Relaxed structures from a DFT study of these cases:
- tricarbonyl(trimethylenemethane)ruthenium adsorbed on a full inhibitor layer of bis(dimethylamino)dimethylsilane (bound by SiMe2(NMe2)2 → SiC4H12N* + C2H6N*; 1.3 per nm²) on bare C54-TiSi2(001)
- the reaction [C2H6N]* + Ru(tmm)(CO)3 → [C2H6N]Ru(tmm)(CO)2* + CO (Ru(tmm)(CO)3 = tricarbonyl(trimethylenemethane)ruthenium) at a full inhibitor layer of bis(dimethylamino)dimethylsilane (bound by SiMe2(NMe2)2 → SiC4H12N* + C2H6N*; 1.3 per nm²) on bare C54-TiSi2(001)
- tricarbonyl(trimethylenemethane)ruthenium adsorbed on a full inhibitor layer of bis(dimethylamino)dimethylsilane (bound by SiMe2(NMe2)2 → SiC4H12N* + C2H6N*; 1.3 per nm²), less one molecule per cell, on bare C54-TiSi2(001)
- the reaction Ru(tmm)(CO)3 → Ru(CO)3* + tmm* (Ru(tmm)(CO)3 = tricarbonyl(trimethylenemethane)ruthenium) at a full inhibitor layer of bis(dimethylamino)dimethylsilane (bound by SiMe2(NMe2)2 → SiC4H12N* + C2H6N*; 1.3 per nm²), less one molecule per cell, on bare C54-TiSi2(001)

They can include metastable forms and reference structures, such as a clean host or a free molecule. Learned potentials proposed many of the starting structures, and made any amorphous part.

A slab (C19H42N4O3RuSi66Ti32), relaxed in r2SCAN+rVV10 with the first 48 atoms held:
167
Lattice="12.5473 0 0 -1.763 12.492 0 0 0 27.5" pbc="T T F"
Si 4.962 0.254 6
Ti 2.242 0.781 6
Si 12.07 1.307 6
Si 9.447 1.816 6
Ti 6.727 2.342 6
Si 4.008 2.869 6
Si 1.384 3.377 6
Ti 11.212 3.904 6
Si 8.493 4.43 6
Si 5.869 4.939 6
Ti 3.15 5.465 6
Si 0.43 5.992 6
Si 10.354 6.5 6
Ti 7.634 7.027 6
Si 4.915 7.553 6
Si 2.292 8.062 6
Ti -0.428 8.588 6
Si 9.4 9.115 6
Si 6.776 9.623 6
Ti 4.057 10.15 6
Si 1.338 10.676 6
Si -1.286 11.184 6
Ti 8.542 11.711 6
Si 5.822 12.238 6
Ti 0 0 8.127
Si 9.828 0.527 8.127
Si 7.204 1.035 8.127
Ti 4.485 1.562 8.127
Si 1.765 2.088 8.127
Si 11.689 2.596 8.127
Ti 8.97 3.123 8.127
Si 6.25 3.65 8.127
Si 3.627 4.158 8.127
Ti 0.907 4.684 8.127
Si 10.735 5.211 8.127
Si 8.112 5.719 8.127
Ti 5.392 6.246 8.127
Si 2.673 6.773 8.127
Si 0.049 7.281 8.127
Ti 9.877 7.808 8.127
Si 7.158 8.334 8.127
Si 4.534 8.842 8.127
Ti 1.815 9.369 8.127
Si -0.905 9.896 8.127
Si 9.019 10.404 8.127
Ti 6.299 10.931 8.127
Si 3.58 11.457 8.127
Si 0.956 11.965 8.127
Si 8.048 2.087 10.231
Ti -0.862 6.231 10.234
Si 10.804 8.819 10.249
Si 7.208 11.994 10.225
Ti 4.508 12.486 10.235
Si 3.558 0.518 10.279
Si 0.933 1.063 10.288
Ti 10.759 1.545 10.34
Si 5.4 2.596 10.33
Ti 2.706 3.118 10.279
Si -0.013 3.629 10.287
Si 9.866 4.2 10.263
Ti 7.171 4.682 10.278
Si 4.478 5.199 10.313
Si 1.85 5.712 10.284
Si 8.984 6.715 10.269
Si 6.287 7.312 10.264
Si 0.927 8.302 10.272
Ti 8.109 9.369 10.297
Si 5.365 9.922 10.308
Si 2.753 10.395 10.311
Ti 0.019 10.925 10.308
Si 9.874 11.463 10.271
Ti 3.608 7.838 10.394
Si 10.238 3.013 12.292
Si 7.635 3.233 12.299
Si -0.418 4.897 12.329
Si 6.701 6.117 12.305
Si 11.218 7.602 12.302
Si 8.66 7.918 12.304
Si 0.594 9.477 12.313
Si 7.589 10.879 12.291
Si -0.594 12.34 12.344
Ti 8.471 0.798 12.352
Si 5.796 1.206 12.392
Si 3.2 1.717 12.36
Si 2.157 4.468 12.372
Si 4.124 6.406 12.417
Ti 10.311 10.107 12.351
Si 4.947 11.219 12.408
Ti 0.404 2.386 12.547
Ti 1.331 6.975 12.468
Ti 5.965 8.617 12.508
Ti 2.244 11.712 12.453
Si 11.179 0.118 12.593
Ti 9.413 5.456 12.641
Ti 4.96 3.862 12.659
Si 3.348 9.26 12.752
N 5.008 3.618 14.622
N 9.375 5.518 14.629
O 10.434 9.834 14.554
Si 11.21 0.962 14.785
N -0.041 2.272 14.801
H 9.051 2.332 14.77
H 10.952 6.885 14.848
O 1.14 7.122 14.75
N 6.186 8.697 14.751
O 1.622 11.52 14.826
H 6.426 2.073 14.867
H 7.773 4.179 14.922
H 3.546 5.1 14.944
H 7.595 7.155 14.94
Si 4.395 9.086 14.946
H 11.148 3.891 14.994
H 5.921 6.604 15.026
H 8.128 9.46 14.965
H 6.863 10.698 14.965
H 1.554 0.895 15.059
H 8.874 0.664 15.338
H 1.991 2.591 15.257
C 6.601 7.401 15.318
C 7.116 9.695 15.302
H 4.437 11.617 15.281
C 9.519 1.556 15.37
C 5.656 2.604 15.426
H 0.288 4.283 15.357
C 10.2 6.374 15.45
C -1.311 9.648 15.368
C 1.215 1.849 15.459
C -0.487 3.517 15.459
C 4.173 4.406 15.505
C 8.481 4.779 15.496
C 0.828 7.956 15.492
C 1.119 10.746 15.519
H 4.926 1.856 15.782
H 3.65 6.849 15.874
C 4.357 10.72 15.898
H 9.6 7.141 15.971
H 3.51 3.764 16.107
H 7.895 5.449 16.144
H 9.04 4.117 16.174
H 4.784 4.977 16.223
H 10.725 5.803 16.236
C 3.826 7.853 16.245
H -1.653 11.917 16.185
C 9.892 12.331 16.223
H 6.125 3.049 16.318
H 9.177 11.507 16.287
H 9.524 1.89 16.413
H 6.64 7.454 16.415
H 7.103 9.67 16.401
H 1.083 1.762 16.546
H 11.881 3.344 16.53
Ru 0.167 9.413 16.515
H 3.424 10.773 16.46
H 5.164 10.73 16.635
H 2.903 8.226 16.678
H 11.569 0.424 17.146
H 4.565 7.801 17.051
C -0.783 8.256 18.19
H 10.684 8.336 18.199
H -0.376 7.259 18.306
C -0.545 10.653 18.285
H 10.929 10.785 18.289
C 1.406 9.241 18.417
H 1.857 8.266 18.545
H 0.052 11.541 18.455
C 0 9.377 18.608
H 2.048 10.095 18.595

A slab (C19H42N4O3RuSi66Ti32), relaxed in r2SCAN+rVV10 with the first 48 atoms held:
167
Lattice="12.5473 0 0 -1.763 12.492 0 0 0 27.5" pbc="T T F"
Si 4.962 0.254 6
Ti 2.242 0.781 6
Si 12.07 1.307 6
Si 9.447 1.816 6
Ti 6.727 2.342 6
Si 4.008 2.869 6
Si 1.384 3.377 6
Ti 11.212 3.904 6
Si 8.493 4.43 6
Si 5.869 4.939 6
Ti 3.15 5.465 6
Si 0.43 5.992 6
Si 10.354 6.5 6
Ti 7.634 7.027 6
Si 4.915 7.553 6
Si 2.292 8.062 6
Ti -0.428 8.588 6
Si 9.4 9.115 6
Si 6.776 9.623 6
Ti 4.057 10.15 6
Si 1.338 10.676 6
Si -1.286 11.184 6
Ti 8.542 11.711 6
Si 5.822 12.238 6
Ti 0 0 8.127
Si 9.828 0.527 8.127
Si 7.204 1.035 8.127
Ti 4.485 1.562 8.127
Si 1.765 2.088 8.127
Si 11.689 2.596 8.127
Ti 8.97 3.123 8.127
Si 6.25 3.65 8.127
Si 3.627 4.158 8.127
Ti 0.907 4.684 8.127
Si 10.735 5.211 8.127
Si 8.112 5.719 8.127
Ti 5.392 6.246 8.127
Si 2.673 6.773 8.127
Si 0.049 7.281 8.127
Ti 9.877 7.808 8.127
Si 7.158 8.334 8.127
Si 4.534 8.842 8.127
Ti 1.815 9.369 8.127
Si -0.905 9.896 8.127
Si 9.019 10.404 8.127
Ti 6.299 10.931 8.127
Si 3.58 11.457 8.127
Si 0.956 11.965 8.127
Ti 6.261 0.024 10.243
Si 8.024 2.112 10.244
Si 9.863 4.212 10.249
Ti 7.169 4.689 10.231
Si 10.776 8.871 10.228
Si 7.194 12.016 10.23
Si 3.562 0.509 10.272
Si 0.918 1.03 10.311
Ti 10.746 1.555 10.301
Si 5.396 2.622 10.314
Ti 2.693 3.126 10.299
Si 0.003 3.615 10.276
Si 4.48 5.184 10.299
Si 1.836 5.73 10.258
Ti -0.868 6.223 10.271
Si 8.979 6.715 10.251
Si 6.306 7.293 10.279
Si 0.915 8.356 10.29
Ti 8.078 9.381 10.297
Si 5.352 9.934 10.321
Ti 0.038 10.932 10.332
Si 9.838 11.462 10.271
Ti 3.619 7.826 10.358
Si 2.751 10.376 10.365
Si 10.268 3.006 12.256
Si 7.686 3.353 12.302
Si -0.341 4.816 12.32
Si 6.767 6.044 12.316
Si 11.228 7.7 12.26
Si 8.653 7.882 12.287
Si 7.522 10.907 12.29
Ti 8.467 0.849 12.38
Si 5.765 1.328 12.375
Si 3.177 1.686 12.357
Si 2.212 4.559 12.352
Si 4.204 6.425 12.378
Si 4.964 11.27 12.417
Si 11.097 0.198 12.51
Ti 0.383 2.323 12.54
Ti 1.35 7.104 12.454
Ti 5.964 8.571 12.518
Ti 10.239 10.094 12.461
Ti 2.284 11.757 12.501
Si -0.584 12.245 12.457
Ti 9.485 5.469 12.643
Si 0.4 9.655 12.596
Ti 4.933 3.903 12.68
Si 3.45 9.252 12.675
C 1.856 8.858 13.702
C -0.798 10.844 13.827
O 1.753 7.578 14.243
O 10.574 10.491 14.343
N 4.824 3.805 14.635
N 9.718 5.606 14.605
H 11.444 6.844 14.626
Si 10.919 0.981 14.741
H 9.051 2.752 14.697
N 6.546 8.569 14.721
N -0.217 2.153 14.788
H 7.307 10.555 14.845
H 8.458 1.092 14.87
H 6.72 2.914 14.882
Si 4.779 8.934 14.911
H 8.519 9.278 14.925
Ru 0.986 10.506 14.908
C 1.943 12.129 14.934
H 11.232 3.948 14.976
H 2.903 4.635 14.963
H 6.372 6.454 14.96
H 8.006 7.107 14.961
H 1.115 0.527 15.096
C 9.265 1.797 15.154
H 1.849 2.127 15.215
H 8.042 4.479 15.183
C 7.508 9.56 15.232
C 10.669 6.459 15.29
C 6.986 7.289 15.292
H 5.473 11.297 15.296
C 0.957 1.544 15.444
H 0.39 4.069 15.428
O 4.157 0.563 15.499
C 5.864 3.232 15.474
C 12.05 3.43 15.47
C 3.701 4.117 15.499
C 8.9 4.978 15.623
H 4.484 6.6 15.584
H 10.157 7.321 15.746
C 4.803 10.591 15.784
H 3.827 11.049 15.821
H 3.301 3.198 15.946
H 5.489 2.358 16.017
H 3.047 7.491 15.967
C 4.13 7.547 15.982
H -1.159 9.076 15.982
H 11.174 5.922 16.107
H 0.367 8.024 16.059
C -0.092 9.001 16.138
H 9.731 11.393 16.09
H 9.154 1.894 16.24
H 6.204 3.967 16.219
H 9.476 4.25 16.21
C 9.194 12.322 16.232
H 4.016 4.754 16.337
H 8.531 5.715 16.348
H 7.478 9.596 16.328
H 6.96 7.332 16.389
H 0.83 1.525 16.534
H 11.802 3.26 16.527
H 8.153 12.083 16.465
H -1.063 11.409 16.654
H 5.15 10.431 16.811
C 0.003 11.308 16.769
H 2.469 9.014 16.933
C 0.553 10.007 16.909
C 1.966 9.967 16.927
H 4.494 7.654 17.009
H 11.357 0.365 17.1
H 0.529 12.146 17.21
H 2.492 10.798 17.381

A slab (C19H42N4O3RuSi66Ti32), relaxed in r2SCAN+rVV10 with the first 48 atoms held:
167
Lattice="12.5473 0 0 -1.763 12.492 0 0 0 27.5" pbc="T T F"
Si 4.962 0.254 6
Ti 2.242 0.781 6
Si 12.07 1.307 6
Si 9.447 1.816 6
Ti 6.727 2.342 6
Si 4.008 2.869 6
Si 1.384 3.377 6
Ti 11.212 3.904 6
Si 8.493 4.43 6
Si 5.869 4.939 6
Ti 3.15 5.465 6
Si 0.43 5.992 6
Si 10.354 6.5 6
Ti 7.634 7.027 6
Si 4.915 7.553 6
Si 2.292 8.062 6
Ti -0.428 8.588 6
Si 9.4 9.115 6
Si 6.776 9.623 6
Ti 4.057 10.15 6
Si 1.338 10.676 6
Si -1.286 11.184 6
Ti 8.542 11.711 6
Si 5.822 12.238 6
Ti 0 0 8.127
Si 9.828 0.527 8.127
Si 7.204 1.035 8.127
Ti 4.485 1.562 8.127
Si 1.765 2.088 8.127
Si 11.689 2.596 8.127
Ti 8.97 3.123 8.127
Si 6.25 3.65 8.127
Si 3.627 4.158 8.127
Ti 0.907 4.684 8.127
Si 10.735 5.211 8.127
Si 8.112 5.719 8.127
Ti 5.392 6.246 8.127
Si 2.673 6.773 8.127
Si 0.049 7.281 8.127
Ti 9.877 7.808 8.127
Si 7.158 8.334 8.127
Si 4.534 8.842 8.127
Ti 1.815 9.369 8.127
Si -0.905 9.896 8.127
Si 9.019 10.404 8.127
Ti 6.299 10.931 8.127
Si 3.58 11.457 8.127
Si 0.956 11.965 8.127
Si 8.051 2.085 10.224
Ti -0.874 6.237 10.229
Si 7.223 11.994 10.224
Ti 4.514 12.488 10.232
Si 3.566 0.494 10.257
Si 0.926 1.056 10.286
Ti 10.761 1.553 10.307
Si 5.391 2.599 10.314
Ti 2.697 3.121 10.284
Si -0.024 3.642 10.289
Si 9.869 4.188 10.273
Ti 7.169 4.682 10.296
Si 4.476 5.198 10.292
Si 1.828 5.735 10.271
Si 8.986 6.718 10.277
Si 6.283 7.321 10.253
Si 0.918 8.314 10.274
Si 10.822 8.815 10.297
Ti 8.102 9.374 10.309
Si 5.369 9.916 10.3
Si 2.745 10.392 10.316
Ti 0.026 10.912 10.318
Si 9.88 11.456 10.312
Ti 3.604 7.843 10.383
Ti 8.453 0.788 12.343
Si 3.18 1.67 12.314
Si 10.235 2.953 12.303
Si 7.618 3.197 12.297
Si 2.13 4.509 12.337
Si -0.444 4.923 12.335
Si 6.668 6.141 12.297
Si 8.639 7.914 12.316
Si 7.618 10.9 12.297
Si -0.592 12.314 12.339
Si 5.772 1.239 12.365
Si 4.104 6.391 12.377
Si 11.222 7.538 12.369
Si 0.478 9.45 12.359
Si 4.956 11.203 12.377
Ti 0.433 2.382 12.531
Ti 1.319 7.005 12.469
Ti 5.95 8.631 12.511
Ti 2.243 11.704 12.462
Si 11.147 0.291 12.582
Ti 4.908 3.857 12.623
Ti 9.384 5.431 12.646
Ti 10.39 10.132 12.552
Si 3.325 9.249 12.714
C -1.232 9.82 14.488
N 4.87 3.584 14.578
N 9.095 5.345 14.597
O 10.098 10.013 14.593
O 1.74 11.606 14.634
H 7.193 4.427 14.74
O 1.397 6.97 14.687
N 6.13 8.828 14.731
Si 11.363 1.235 14.77
H 6.139 1.915 14.849
N 0.296 2.337 14.765
H 3.616 5.249 14.89
H 1.648 0.719 15.006
H 9.74 3.142 14.953
H 11.762 4.143 15.013
H 10.876 6.417 14.999
H 5.939 6.733 15.01
H 7.596 7.345 14.959
Si 4.331 9.145 14.964
H 8.047 9.661 14.979
H 6.737 10.855 14.955
H 2.378 2.321 15.116
C 0.867 7.957 15.063
C 1.185 10.756 15.228
H 0.953 4.27 15.298
C 6.585 7.553 15.312
C 7.024 9.861 15.291
H 4.339 11.686 15.279
H 9.008 1.597 15.384
C 1.498 1.728 15.377
C 5.43 2.531 15.403
C 0.075 3.633 15.437
C 8 4.794 15.375
C 9.921 2.2 15.462
C 4.162 4.496 15.457
C 9.993 6.026 15.507
H 4.642 1.866 15.792
C 4.254 10.788 15.892
H 8.334 3.971 16.018
H 3.778 6.892 16.002
H 9.486 6.872 15.991
Ru 0.146 9.414 15.98
H 10.817 11.894 15.961
H 3.436 3.963 16.091
H 4.861 5 16.142
H 7.583 5.545 16.057
C 9.923 12.486 16.114
H 9.08 11.798 16.198
H 5.954 2.955 16.272
H 10.324 5.352 16.315
C 3.824 7.933 16.299
H 6.598 7.607 16.409
H 6.993 9.834 16.389
H 3.314 10.829 16.441
H 1.401 1.695 16.469
H 10.086 2.397 16.528
H -0.088 3.487 16.514
H 5.054 10.796 16.636
H 2.843 8.231 16.659
H 11.783 0.537 17.061
H 4.525 8.029 17.134
H 10.291 8.493 17.179
C 11.332 8.233 17.323
H -0.985 7.177 17.397
H 10.778 10.766 17.658
C -0.721 10.529 17.76
C 1.006 8.857 18.044
C -0.376 9.169 18.003
H 1.305 7.819 18.114
H -0.082 11.316 18.145
H 1.706 9.589 18.427

A slab (C12H36N4Si66Ti32), relaxed in r2SCAN+rVV10 with the first 48 atoms held:
150
Lattice="12.5473 0 0 -1.763 12.492 0 0 0 25" pbc="T T F"
Si 4.962 0.254 6
Ti 2.242 0.781 6
Si 12.07 1.307 6
Si 9.447 1.816 6
Ti 6.727 2.342 6
Si 4.008 2.869 6
Si 1.384 3.377 6
Ti 11.212 3.904 6
Si 8.493 4.43 6
Si 5.869 4.939 6
Ti 3.15 5.465 6
Si 0.43 5.992 6
Si 10.354 6.5 6
Ti 7.634 7.027 6
Si 4.915 7.553 6
Si 2.292 8.062 6
Ti -0.428 8.588 6
Si 9.4 9.115 6
Si 6.776 9.623 6
Ti 4.057 10.15 6
Si 1.338 10.676 6
Si -1.286 11.184 6
Ti 8.542 11.711 6
Si 5.822 12.238 6
Ti 0 0 8.127
Si 9.828 0.527 8.127
Si 7.204 1.035 8.127
Ti 4.485 1.562 8.127
Si 1.765 2.088 8.127
Si 11.689 2.596 8.127
Ti 8.97 3.123 8.127
Si 6.25 3.65 8.127
Si 3.627 4.158 8.127
Ti 0.907 4.684 8.127
Si 10.735 5.211 8.127
Si 8.112 5.719 8.127
Ti 5.392 6.246 8.127
Si 2.673 6.773 8.127
Si 0.049 7.281 8.127
Ti 9.877 7.808 8.127
Si 7.158 8.334 8.127
Si 4.534 8.842 8.127
Ti 1.815 9.369 8.127
Si -0.905 9.896 8.127
Si 9.019 10.404 8.127
Ti 6.299 10.931 8.127
Si 3.58 11.457 8.127
Si 0.956 11.965 8.127
Si 3.557 0.513 10.248
Si 8.066 2.064 10.232
Si 10.8 8.855 10.238
Ti 4.518 12.484 10.223
Si 0.947 1.016 10.328
Ti 10.768 1.54 10.322
Si 5.407 2.593 10.321
Ti 2.706 3.113 10.308
Si -0.005 3.604 10.274
Si 9.865 4.182 10.285
Ti 7.181 4.695 10.323
Si 4.49 5.202 10.306
Si 1.835 5.714 10.253
Ti -0.874 6.241 10.293
Si 8.948 6.793 10.33
Si 6.289 7.342 10.277
Ti 3.584 7.821 10.33
Si 0.865 8.372 10.286
Ti 8.1 9.373 10.256
Si 5.361 9.895 10.321
Si 2.772 10.4 10.283
Ti 0.03 10.925 10.256
Si 9.862 11.446 10.266
Si 7.243 11.933 10.274
Si 3.234 1.663 12.338
Si 10.233 2.965 12.331
Si 7.642 3.178 12.31
Si -0.403 4.795 12.336
Si 6.699 6.193 12.342
Si 11.153 7.69 12.313
Ti 8.496 0.76 12.364
Si 5.829 1.226 12.376
Si 2.143 4.542 12.358
Si 4.099 6.422 12.377
Ti 1.282 7.001 12.354
Si 8.558 8.128 12.443
Si 0.535 9.668 12.441
Ti 10.339 10.136 12.386
Si 7.644 10.7 12.405
Si 4.975 11.243 12.371
Ti 2.294 11.722 12.401
Si -0.467 12.162 12.403
Si 11.17 0.161 12.493
Ti 0.43 2.329 12.548
Si 3.03 9.083 12.521
Ti 4.956 3.871 12.636
Ti 9.403 5.468 12.627
Ti 5.847 8.647 12.588
N 5.011 3.622 14.598
N 9.383 5.526 14.589
Si 11.441 0.803 14.737
N 0.205 2.092 14.812
H 7.679 4.297 14.803
Si 3.658 9.067 14.776
H 6.4 2.053 14.868
H 3.625 5.172 14.883
H 11.092 6.724 14.89
N 5.484 8.896 14.861
H 11.398 3.718 15.04
H 3.569 11.599 14.973
H 1.777 0.686 15.065
H 5.492 6.783 15.068
H 5.863 10.971 15.1
H 9.45 2.29 15.178
H 2.247 2.373 15.266
H -1.393 11.334 15.313
C 5.645 2.614 15.421
H 0.548 4.103 15.358
C 8.38 4.874 15.407
C 10.249 6.311 15.445
H 7.036 7.58 15.388
H 7.238 9.911 15.436
H 2.051 10.788 15.427
C 1.456 1.646 15.464
C -0.227 3.341 15.481
C 4.197 4.451 15.464
C 5.953 7.658 15.519
C 6.155 10.021 15.546
C 3.144 10.735 15.495
H 9.176 0.606 15.633
C 9.911 1.42 15.645
H 9.444 11.037 15.643
H 2.99 6.795 15.675
C 10.242 11.785 15.709
H 4.905 1.892 15.804
H 9.702 7.152 15.903
C 2.844 7.839 15.942
H 1.768 8.044 15.919
H 3.484 3.849 16.048
H 7.792 5.605 15.984
H 8.846 4.198 16.142
H 4.815 4.995 16.196
H 6.132 3.073 16.296
H 10.649 5.7 16.27
H 1.319 1.559 16.55
H -0.382 3.17 16.554
H 5.729 7.671 16.594
H 5.907 10.028 16.615
H 3.406 10.827 16.554
H 10.11 1.655 16.696
H 10.398 12.009 16.769
H 3.179 7.979 16.975

A slab (C19H42N4O3RuSi66Ti32), relaxed in r2SCAN+rVV10 with the first 48 atoms held:
167
Lattice="12.5473 0 0 -1.763 12.492 0 0 0 27.5" pbc="T T F"
Si 4.962 0.254 6
Ti 2.242 0.781 6
Si 12.07 1.307 6
Si 9.447 1.816 6
Ti 6.727 2.342 6
Si 4.008 2.869 6
Si 1.384 3.377 6
Ti 11.212 3.904 6
Si 8.493 4.43 6
Si 5.869 4.939 6
Ti 3.15 5.465 6
Si 0.43 5.992 6
Si 10.354 6.5 6
Ti 7.634 7.027 6
Si 4.915 7.553 6
Si 2.292 8.062 6
Ti -0.428 8.588 6
Si 9.4 9.115 6
Si 6.776 9.623 6
Ti 4.057 10.15 6
Si 1.338 10.676 6
Si -1.286 11.184 6
Ti 8.542 11.711 6
Si 5.822 12.238 6
Ti 0 0 8.127
Si 9.828 0.527 8.127
Si 7.204 1.035 8.127
Ti 4.485 1.562 8.127
Si 1.765 2.088 8.127
Si 11.689 2.596 8.127
Ti 8.97 3.123 8.127
Si 6.25 3.65 8.127
Si 3.627 4.158 8.127
Ti 0.907 4.684 8.127
Si 10.735 5.211 8.127
Si 8.112 5.719 8.127
Ti 5.392 6.246 8.127
Si 2.673 6.773 8.127
Si 0.049 7.281 8.127
Ti 9.877 7.808 8.127
Si 7.158 8.334 8.127
Si 4.534 8.842 8.127
Ti 1.815 9.369 8.127
Si -0.905 9.896 8.127
Si 9.019 10.404 8.127
Ti 6.299 10.931 8.127
Si 3.58 11.457 8.127
Si 0.956 11.965 8.127
Ti 6.282 0.001 10.242
Si 8.06 2.098 10.234
Si 10.795 8.866 10.24
Ti 8.095 9.379 10.225
Ti 0.048 10.909 10.231
Si 3.566 0.528 10.252
Si 0.945 1.014 10.321
Ti 10.755 1.533 10.303
Si 5.376 2.641 10.276
Si -0.005 3.582 10.272
Si 9.873 4.167 10.29
Ti 7.171 4.711 10.327
Si 4.482 5.207 10.292
Si 1.81 5.724 10.306
Ti 11.661 6.237 10.301
Si 8.94 6.789 10.312
Si 6.288 7.352 10.272
Si 0.855 8.352 10.312
Si 5.369 9.85 10.265
Si 2.773 10.387 10.305
Si 9.878 11.428 10.273
Si 7.235 11.931 10.254
Ti 2.695 3.129 10.351
Ti 3.58 7.823 10.352
Ti 8.508 0.779 12.328
Si 5.868 1.424 12.285
Si 3.236 1.669 12.335
Si 10.318 2.947 12.349
Si 7.771 3.247 12.33
Si -0.333 4.776 12.296
Si 6.629 6.215 12.331
Si 11.095 7.701 12.302
Si 5.087 11.128 12.252
Si -0.421 12.153 12.346
Si 11.155 0.168 12.414
Si 3.959 6.337 12.385
Si 8.514 8.115 12.373
Si 0.531 9.666 12.427
Ti 10.34 10.139 12.434
Si 7.663 10.712 12.36
Ti 2.346 11.737 12.397
Ti 1.218 6.969 12.502
Ti 0.443 2.234 12.581
Ti 5.054 3.915 12.616
Si 2.207 4.46 12.575
Ti 9.428 5.516 12.609
Ti 5.859 8.684 12.587
Si 2.948 9.084 12.6
H 0.943 3.557 14.55
N 5.416 3.736 14.54
C 1.912 4.064 14.463
N 9.543 5.78 14.545
H 4.185 12.238 14.543
Si 11.446 0.216 14.714
H 11.008 10.533 14.719
H 2.445 11.883 14.702
H 9.843 3.713 14.816
H 6.776 5.348 14.754
H -0.187 6.117 14.768
N 5.404 9.161 14.838
Si 3.638 9.671 14.758
H 4.28 1.985 14.87
H 2.673 3.435 14.92
H 9.164 7.83 14.87
C 0.836 6.385 15.007
H 5.151 7.059 15.012
H 9.259 10.27 15.031
H 6.102 11.135 15.05
C 3.466 11.56 14.997
H 0.03 12.331 14.962
N 0.258 1.297 15.149
C 1.874 5.389 15.146
H 1.06 7.442 15.145
C 10.108 10.933 15.22
H 9.062 0.119 15.283
C 6.393 4.49 15.305
C 5.007 2.62 15.374
C 9.907 4.645 15.377
C 9.477 6.939 15.415
H 6.72 7.679 15.536
C 5.645 7.875 15.533
H 7.258 9.888 15.533
C 6.204 10.176 15.547
C 1.477 0.629 15.643
H 9.647 1.754 15.564
H 5.877 1.994 15.632
H 7.252 3.85 15.555
C 9.901 0.7 15.676
H 2.283 1.362 15.73
H 3.315 6.895 15.692
H 10.931 4.759 15.753
C 3.042 5.862 15.828
H 11.57 2.864 15.862
H 3.879 5.181 15.906
H 10.455 7.144 15.879
H 3.46 11.764 16.073
C -0.138 2.264 16.194
H 8.77 6.762 16.239
H 4.573 2.971 16.323
H 9.254 4.568 16.258
H 5.968 4.842 16.259
C 2.726 9.236 16.334
H 1.794 9.813 16.316
H 10.337 10.858 16.288
H 0.687 2.937 16.418
H 2.459 8.209 16.548
H 1.314 0.2 16.64
H 5.291 7.899 16.571
H 5.886 10.27 16.594
H 9.972 0.479 16.745
H 12.135 1.757 17.128
Ru 1.351 5.678 17.212
H 3.302 9.609 17.19
C -0.359 5.243 17.924
C 2.126 4.194 18.026
O 11.178 4.966 18.409
O 2.643 3.275 18.503
C 1.763 7.085 18.456
O 2.093 7.771 19.321
